Relaxed structures from a DFT study of B on As's site in GaAs (F-43m)

They can include metastable forms, forms that only their symmetry keeps from distorting, and reference structures, such as a clean host or a free molecule. Many lattices were held, and may come from another functional. Learned potentials proposed many of the starting structures, and made any amorphous part.

A supercell with the defect (31 As, 1 B and 32 Ga atoms), relaxed in r2SCAN:
64
Lattice="0 0 -11.3358 11.3362 0 0 0 -11.3362 0" pbc="T T T"
Ga 5.696 -5.699 -11.325
Ga 3.119 -3.121 -11.051
As 1.386 -9.956 -9.967
As 9.954 -1.386 -9.968
As 7.08 -9.927 -9.924
As 4.245 -7.098 -9.924
As 9.922 -7.083 -9.921
As 1.37 -4.278 -9.892
As 7.096 -4.248 -9.924
As 4.276 -1.371 -9.894
Ga 2.784 -11.313 -8.493
Ga 0.005 -8.52 -8.525
Ga 5.668 -8.509 -8.502
Ga 2.844 -5.698 -8.473
Ga 8.511 -5.663 -8.5
Ga 5.697 -2.846 -8.474
Ga 11.314 -2.781 -8.493
Ga 8.518 -0.007 -8.525
As 4.246 -9.927 -7.089
As 9.91 -9.912 -7.096
As 1.407 -7.098 -7.074
As 7.078 -7.076 -7.091
As 4.246 -4.247 -7.074
As 9.928 -4.241 -7.088
As 1.413 -1.411 -7.062
As 7.097 -1.41 -7.072
Ga 11.318 -11.316 -5.659
Ga 2.832 -8.516 -5.655
Ga 8.492 -8.492 -5.678
Ga 5.67 -5.663 -5.659
Ga 0.005 -5.644 -5.652
Ga 8.519 -2.829 -5.651
Ga 5.645 -0.007 -5.652
Ga 2.833 -2.833 -5.64
As 7.074 -9.912 -4.26
As 9.91 -7.073 -4.26
As 1.417 -9.931 -4.238
As 4.248 -7.083 -4.248
As 1.387 -4.206 -4.216
As 7.082 -4.241 -4.241
As 4.202 -1.385 -4.215
As 9.939 -1.417 -4.232
Ga 8.511 -11.317 -2.852
Ga 11.317 -8.509 -2.853
Ga 2.787 -5.681 -2.859
Ga 5.676 -2.781 -2.855
Ga 5.645 -8.52 -2.83
Ga 8.518 -5.645 -2.828
Ga 0.13 -2.67 -2.704
Ga 2.661 -0.124 -2.71
B 1.113 -1.113 -1.721
As 4.277 -4.278 -1.464
As 4.203 -9.956 -1.449
As 9.933 -9.932 -1.417
As 1.413 -7.108 -1.421
As 7.096 -7.098 -1.426
As 9.955 -4.206 -1.447
As 7.109 -1.412 -1.421
Ga 0.124 -0.124 -0.172
Ga 5.678 -11.313 -0.05
Ga 2.832 -8.531 -0.002
Ga 8.515 -8.517 -0.002
Ga 11.311 -5.681 -0.047
Ga 8.53 -2.833 -0.001

A supercell with the defect (31 As, 1 B and 32 Ga atoms), relaxed in HSE06:
64
Lattice="0 0 -11.3358 11.3362 0 0 0 -11.3362 0" pbc="T T T"
Ga 5.698 -5.699 -11.327
Ga 3.129 -3.131 -11.042
As 1.384 -9.955 -9.967
As 9.954 -1.385 -9.967
As 7.08 -9.924 -9.924
As 4.245 -7.095 -9.924
As 9.921 -7.082 -9.922
As 1.367 -4.28 -9.89
As 7.094 -4.247 -9.924
As 4.278 -1.368 -9.891
Ga 2.783 -11.312 -8.492
Ga 0.003 -8.52 -8.525
Ga 5.667 -8.507 -8.502
Ga 2.842 -5.699 -8.471
Ga 8.508 -5.664 -8.5
Ga 5.698 -2.843 -8.471
Ga 11.313 -2.781 -8.492
Ga 8.518 -0.004 -8.525
As 4.245 -9.925 -7.09
As 9.911 -9.912 -7.096
As 1.406 -7.098 -7.074
As 7.079 -7.077 -7.091
As 4.246 -4.247 -7.076
As 9.926 -4.242 -7.088
As 1.413 -1.413 -7.061
As 7.098 -1.408 -7.072
Ga 11.319 -11.318 -5.658
Ga 2.831 -8.516 -5.655
Ga 8.494 -8.495 -5.676
Ga 5.67 -5.665 -5.661
Ga 0.004 -5.646 -5.652
Ga 8.519 -2.828 -5.652
Ga 5.645 -0.005 -5.653
Ga 2.834 -2.834 -5.639
As 7.074 -9.912 -4.26
As 9.91 -7.074 -4.259
As 1.418 -9.932 -4.237
As 4.247 -7.082 -4.249
As 1.386 -4.206 -4.217
As 7.083 -4.242 -4.244
As 4.203 -1.385 -4.216
As 9.938 -1.418 -4.232
Ga 8.512 -11.318 -2.851
Ga 11.319 -8.511 -2.852
Ga 2.785 -5.681 -2.86
Ga 5.678 -2.781 -2.858
Ga 5.646 -8.519 -2.831
Ga 8.518 -5.645 -2.829
Ga 0.128 -2.673 -2.706
Ga 2.666 -0.122 -2.71
B 1.108 -1.108 -1.727
As 4.28 -4.28 -1.468
As 4.204 -9.954 -1.449
As 9.932 -9.932 -1.417
As 1.413 -7.108 -1.421
As 7.096 -7.097 -1.428
As 9.954 -4.206 -1.447
As 7.108 -1.413 -1.42
Ga 0.123 -0.123 -0.169
Ga 5.678 -11.312 -0.05
Ga 2.834 -8.531 0
Ga 8.515 -8.516 -0.003
Ga 11.311 -5.681 -0.048
Ga 8.53 -2.834 0

A supercell with the defect (31 As, 1 B and 32 Ga atoms), relaxed in PBEsol:
64
Lattice="0 0 -11.3358 11.3362 0 0 0 -11.3362 0" pbc="T T T"
As 1.39 -9.961 -9.96
As 1.445 -4.191 -9.966
As 4.204 -1.433 -9.964
As 9.958 -1.389 -9.952
As 7.091 -9.915 -9.914
As 4.241 -7.082 -9.929
As 9.928 -7.08 -9.916
As 7.074 -4.248 -9.922
Ga 5.654 -8.499 -8.515
Ga 11.333 -8.527 -8.522
Ga 8.493 -5.665 -8.514
Ga 2.801 -5.649 -8.54
Ga 5.636 -2.817 -8.533
Ga 11.331 -2.836 -8.529
Ga 2.825 0.001 -8.53
Ga 8.514 -0.01 -8.519
As 4.255 -9.915 -7.078
As 9.935 -9.924 -7.07
As 1.427 -7.08 -7.077
As 7.092 -7.08 -7.077
As 4.247 -4.247 -7.095
As 9.929 -4.242 -7.078
As 1.421 -1.409 -7.077
As 7.087 -1.416 -7.083
Ga 2.815 -8.525 -5.651
Ga 8.502 -8.506 -5.667
Ga 5.656 -5.664 -5.676
Ga 11.334 -5.653 -5.652
Ga 2.83 -2.841 -5.659
Ga 8.516 -2.824 -5.655
Ga 5.651 -0.011 -5.656
Ga 0.004 -0.002 -5.634
As 1.47 -9.967 -4.189
As 7.1 -9.926 -4.236
As 4.254 -7.08 -4.241
As 9.941 -7.089 -4.229
As 1.401 -4.194 -4.198
As 7.093 -4.242 -4.241
As 4.218 -1.389 -4.212
As 9.977 -1.45 -4.193
Ga 0.006 -8.544 -2.827
Ga 5.648 -8.527 -2.838
Ga 8.519 -5.653 -2.836
Ga 2.832 -5.643 -2.839
Ga 5.641 -2.836 -2.839
Ga 8.535 -0.003 -2.829
Ga 2.63 -0.237 -2.657
Ga 0.195 -2.629 -2.638
As 4.211 -9.961 -1.444
As 9.981 -9.967 -1.364
As 1.42 -7.073 -1.414
As 7.094 -7.081 -1.408
As 4.204 -4.191 -1.388
As 9.972 -4.194 -1.432
B 1.426 -1.388 -1.408
As 7.092 -1.41 -1.411
Ga 2.611 -2.619 -0.223
Ga 0.177 -0.237 -0.204
Ga 2.816 -8.535 -0.019
Ga 8.519 -8.527 -0.018
Ga 5.631 -5.65 -0.034
Ga 11.331 -5.644 -0.002
Ga 8.511 -2.842 -0.003
Ga 5.639 0 -0.008

A supercell with the defect (31 As, 1 B and 32 Ga atoms), relaxed in RPBE:
64
Lattice="0 0 -11.3358 11.3362 0 0 0 -11.3362 0" pbc="T T T"
As 1.384 -9.961 -9.962
As 1.449 -4.191 -9.966
As 4.203 -1.44 -9.967
As 9.958 -1.386 -9.951
As 7.086 -9.918 -9.917
As 4.24 -7.084 -9.93
As 9.927 -7.081 -9.916
As 7.073 -4.25 -9.92
Ga 5.654 -8.499 -8.516
Ga 11.333 -8.525 -8.521
Ga 8.494 -5.665 -8.512
Ga 2.803 -5.648 -8.537
Ga 5.635 -2.818 -8.531
Ga 11.332 -2.835 -8.53
Ga 2.823 -0.001 -8.535
Ga 8.513 -0.008 -8.519
As 4.252 -9.918 -7.084
As 9.934 -9.924 -7.069
As 1.426 -7.079 -7.077
As 7.093 -7.083 -7.077
As 4.25 -4.25 -7.089
As 9.929 -4.242 -7.078
As 1.421 -1.409 -7.078
As 7.087 -1.416 -7.083
Ga 2.815 -8.526 -5.654
Ga 8.504 -8.505 -5.665
Ga 5.66 -5.666 -5.674
Ga 11.335 -5.651 -5.65
Ga 2.831 -2.84 -5.658
Ga 8.516 -2.821 -5.655
Ga 5.651 -0.009 -5.658
Ga 0.004 -0.001 -5.634
As 1.473 -9.968 -4.189
As 7.101 -9.926 -4.236
As 4.254 -7.082 -4.242
As 9.942 -7.089 -4.228
As 1.398 -4.192 -4.196
As 7.095 -4.243 -4.241
As 9.978 -1.452 -4.193
As 4.219 -1.386 -4.212
Ga 0.007 -8.545 -2.827
Ga 5.649 -8.527 -2.837
Ga 8.521 -5.651 -2.834
Ga 2.833 -5.642 -2.841
Ga 5.641 -2.836 -2.839
Ga 8.537 -0.003 -2.829
Ga 2.629 -0.239 -2.656
Ga 0.199 -2.623 -2.635
As 4.207 -9.962 -1.449
As 9.981 -9.968 -1.361
As 1.419 -7.071 -1.415
As 7.094 -7.08 -1.408
As 4.203 -4.191 -1.386
As 9.973 -4.19 -1.434
B 1.428 -1.389 -1.406
As 7.093 -1.411 -1.411
Ga 2.61 -2.621 -0.224
Ga 0.178 -0.239 -0.205
Ga 2.814 -8.535 -0.02
Ga 8.517 -8.527 -0.019
Ga 5.631 -5.65 -0.033
Ga 11.329 -5.641 -0.001
Ga 8.51 -2.841 0.001
Ga 5.635 -0.002 -0.011
